Relaxed structures: In0.1875Al0.3125Ga0.5As/In0.125Al0.125Ga0.75As on GaAs(001)

Each layer is strained to the substrate's lattice, and an alloy is one quasirandom cell.

A superlattice of the two layers (Al11As48Ga29In8), relaxed in r2SCAN:
96
Lattice="7.9917 0 0 0 7.9917 0 0 0 34.7313" pbc="T T T"
Ga 3.985 3.981 0.741
In 0.016 0.023 0.773
Al 3.981 0.022 0.83
Al 0.018 3.973 0.751
As 2.013 3.986 2.182
As 5.982 3.995 2.162
As 2.082 0.009 2.329
As 5.913 0.001 2.302
Ga 2.029 2.041 3.652
Ga 5.959 2.038 3.653
Al 2.025 5.954 3.655
Ga 5.957 5.954 3.657
As 0.009 2.088 4.999
As -0.001 5.895 5.019
As 3.981 2.015 5.106
As 3.989 5.982 5.126
In 0.027 0.008 6.533
Ga 3.982 0.016 6.538
Ga 0.016 3.978 6.519
Ga 3.982 3.985 6.533
As 5.989 3.914 7.895
As 5.904 0.095 8.01
As 2.007 3.995 7.978
As 2.099 7.986 8.101
Ga 5.95 2.046 9.45
Al 2.022 2.034 9.452
Al 2.032 5.952 9.461
In 5.96 5.961 9.468
As 7.983 2.096 10.82
As 3.986 2.031 10.931
As 0.1 5.892 10.918
As 3.897 5.971 11.025
In 0.01 0.023 12.387
Al 3.983 0.022 12.353
Al 0.007 3.971 12.387
Ga 3.981 3.978 12.428
As 1.984 3.981 13.845
As 5.996 3.993 13.829
As 2.118 0.005 13.887
As 5.875 0.001 13.867
Ga 2.027 1.997 15.265
Ga 5.949 1.998 15.271
Al 2.023 5.989 15.267
Ga 5.948 5.992 15.274
As 0.006 1.904 16.602
As 7.988 6.088 16.622
As 3.973 2.016 16.731
As 3.982 5.971 16.752
Al 0.014 0.013 18.123
Ga 3.976 0.012 18.146
In 0.019 3.982 18.131
Ga 3.975 3.979 18.183
As 6 0.095 19.512
As 5.912 3.902 19.617
As 1.989 7.989 19.604
As 2.075 3.998 19.704
Ga 2.01 1.977 21.074
Ga 5.979 1.973 21.071
Ga 2.013 6.014 21.084
In 5.984 6.021 21.067
As -0.001 1.991 22.489
As 3.994 1.978 22.509
As 0.089 5.994 22.574
As 3.911 6.002 22.593
Ga 0.017 0.015 23.95
Ga 0.015 3.975 23.948
Ga 3.982 3.972 23.949
Ga 3.984 0.013 23.952
As 5.985 7.986 25.343
As 2.01 0.013 25.364
As 2 3.982 25.384
As 5.994 3.995 25.363
Ga 2.011 1.985 26.777
Ga 5.98 1.982 26.77
Ga 2.015 6.008 26.779
Al 5.984 6.005 26.778
As 0.011 1.908 28.142
As 3.983 1.991 28.207
As 4 6 28.23
As 0.002 6.088 28.162
Ga 3.977 3.981 29.628
Al 0.026 0.016 29.658
Ga 3.982 0.015 29.657
In 0.025 3.985 29.671
As 6 0.096 31.035
As 2.006 0.001 31.129
As 5.879 3.911 31.104
As 2.12 3.999 31.191
Ga 2.042 1.994 32.58
Ga 5.952 1.993 32.57
Ga 2.053 6.002 32.586
In 5.963 6.013 32.58
As 7.989 2.087 33.932
As 0.103 5.903 34.024
As 4 1.965 34.063
As 3.915 6.032 34.152
